Relaxed crystal structures

Li2MgBeH6 (P-1), relaxed in r2SCAN:
{"group": "P-1", "cell": {"a": 5.755, "b": 5.54, "c": 7.289, "alpha": 66.2, "beta": 88.27, "gamma": 59.67}, "sites": [["Mg", "1a", 0, 0, 0], ["Mg", "1d", 0.5, 0, 0], ["Be", "2i", 0.2045, 0.0825, 0.3387], ["Li", "2i", 0.6332, 0.2208, 0.2687], ["Li", "2i", 0.7498, 0.5426, 0.4465], ["H", "2i", 0.1553, 0.2201, 0.8244], ["H", "2i", 0.4017, 0.6862, 0.1213], ["H", "2i", -0.0289, 0.159, 0.2073], ["H", "2i", 0.3719, 0.1532, 0.2058], ["H", "2i", 0.135, 0.2393, 0.4658], ["H", "2i", 0.3644, 0.7556, 0.4819]]}

Na2MgBeH6 (P-1), relaxed in r2SCAN:
{"group": "P-1", "cell": {"a": 5.733, "b": 6.037, "c": 8.296, "alpha": 55.77, "beta": 92.03, "gamma": 80}, "sites": [["Mg", "1a", 0, 0, 0], ["Mg", "1d", 0.5, 0, 0], ["Be", "2i", 0.266, -0.0683, 0.3564], ["Na", "2i", 0.7747, 0.2952, 0.2156], ["Na", "2i", 0.7286, 0.5743, 0.5787], ["H", "2i", 0.195, 0.264, 0.8946], ["H", "2i", 0.3017, 0.7368, 0.0535], ["H", "2i", 0.0679, -0.1051, 0.2672], ["H", "2i", 0.4759, -0.044, 0.2586], ["H", "2i", 0.1716, 0.1544, 0.3662], ["H", "2i", 0.3352, 0.6754, 0.5465]]}

Mg3TiH8 (Pm-3m), relaxed in r2SCAN:
{"group": "Pm-3m", "cell": {"a": 4.635}, "sites": [["Ti", "1a", 0, 0, 0], ["Mg", "3c", 0, 0.5, 0.5], ["H", "8g", 0.2448, 0.2448, 0.2448]]}
